Relaxed crystal structures

ScPtH3 (Cmcm), relaxed in r2SCAN:
{"group": "Cmcm", "cell": {"a": 3.72, "b": 10.939, "c": 4.426}, "sites": [["Sc", "4c", 0, 0.1375, 0.25], ["Pt", "4c", 0, 0.4215, 0.25], ["H", "4c", 0, 0.9244, 0.25], ["H", "8f", 0, 0.3101, 0.5237]]}

Ti2H3 (Pn-3m), no spin, relaxed in r2SCAN:
{"group": "Pn-3m", "origin": 2, "cell": {"a": 4.361}, "sites": [["Ti", "4b", 0, 0, 0], ["H", "6d", 0.25, 0.75, 0.75]]}

HfTiH3 (Cmme), relaxed in PBEsol:
{"group": "Cmme", "cell": {"a": 6.472, "b": 6.798, "c": 4.1}, "sites": [["Ti", "4c", 0, 0, 0], ["Hf", "4f", 0.25, 0.25, 0.5], ["H", "4g", 0, 0.25, 0.7891], ["H", "8l", 0.25, 0, 0.2418]]}

HfTiH3 (Pma2), relaxed in r2SCAN:
{"group": "Pma2", "cell": {"a": 4.52, "b": 4.543, "c": 4.508}, "sites": [["Hf", "2c", 0.25, 0.239, 0.247], ["Ti", "2c", 0.25, 0.7635, 0.7716], ["H", "2a", 0, 0, 0.5284], ["H", "2b", 0, 0.5, 0.9918], ["H", "2b", 0, 0.5, 0.5215]]}

HfTiH3 (C2/m), relaxed in r2SCAN:
{"group": "I2/m", "cell": {"a": 4.505, "b": 4.484, "c": 9.166, "beta": 90.46}, "sites": [["Hf", "4i", 0.2349, 0, 0.1202], ["Ti", "4i", 0.2656, 0, 0.6163], ["H", "4h", 0, 0.2395, 0.5], ["H", "8j", -0.0151, 0.251, 0.2507]]}
